Relaxed crystal structures

IrV3O8 (Pmmm), relaxed in r2SCAN+U:
{"group": "Pmmm", "cell": {"a": 6.33, "b": 6.324, "c": 3.023}, "sites": [["Ir", "1a", 0, 0, 0], ["V", "1f", 0.5, 0.5, 0], ["V", "1d", 0.5, 0, 0.5], ["V", "1g", 0, 0.5, 0.5], ["O", "2i", 0.3073, 0, 0], ["O", "2k", 0.1985, 0.5, 0], ["O", "2n", 0, 0.1994, 0.5], ["O", "2p", 0.5, 0.3016, 0.5]]}

V8O15F (Pmm2), relaxed in r2SCAN+U:
{"group": "Pmm2", "cell": {"a": 6.25, "b": 5.983, "c": 6.406}, "sites": [["V", "1a", 0, 0, 0.98], ["V", "1b", 0, 0.5, 0.0233], ["V", "1c", 0.5, 0, 0.4796], ["V", "1d", 0.5, 0.5, 0.4827], ["V", "2g", 0, 0.2649, 0.518], ["V", "2h", 0.5, 0.249, -0.0139], ["F", "1a", 0, 0, 0.3087], ["O", "1a", 0, 0, 0.7075], ["O", "1b", 0, 0.5, 0.3166], ["O", "1b", 0, 0.5, 0.7108], ["O", "1c", 0.5, 0, 0.2042], ["O", "1c", 0.5, 0, 0.8033], ["O", "1d", 0.5, 0.5, 0.2069], ["O", "1d", 0.5, 0.5, 0.8014], ["O", "4i", 0.201, 0.2447, 0.0128], ["O", "4i", 0.2979, 0.2465, 0.505]]}

AgCu3V4O12 (R3), relaxed in r2SCAN+U:
{"group": "R3", "cell": {"a": 10.351, "c": 6.295}, "sites": [["Ag", "3a", 0, 0, 0], ["Cu", "9b", 0.0029, 0.5011, 0.9926], ["V", "3a", 0, 0, 0.5239], ["V", "9b", 0.1693, 0.3441, 0.831], ["O", "9b", 0.0155, 0.8584, 0.6596], ["O", "9b", 0.0449, 0.7763, 0.0657], ["O", "9b", 0.1076, 0.394, 0.5833], ["O", "9b", 0.162, 0.0194, 0.3185]]}

IrV7O16 (Cmmm), relaxed in r2SCAN+U:
{"group": "Cmmm", "cell": {"a": 12.583, "b": 12.614, "c": 3.013}, "sites": [["Ir", "2a", 0, 0, 0], ["V", "2b", 0.5, 0, 0], ["V", "4e", 0.25, 0.25, 0], ["V", "4h", 0.2511, 0, 0.5], ["V", "4j", 0, 0.2547, 0.5], ["O", "4g", 0.1554, 0, 0], ["O", "4g", 0.3535, 0, 0], ["O", "8p", 0.0999, 0.2472, 0], ["O", "4j", 0, 0.0996, 0.5], ["O", "4j", 0, 0.399, 0.5], ["O", "8q", 0.2522, 0.1499, 0.5]]}
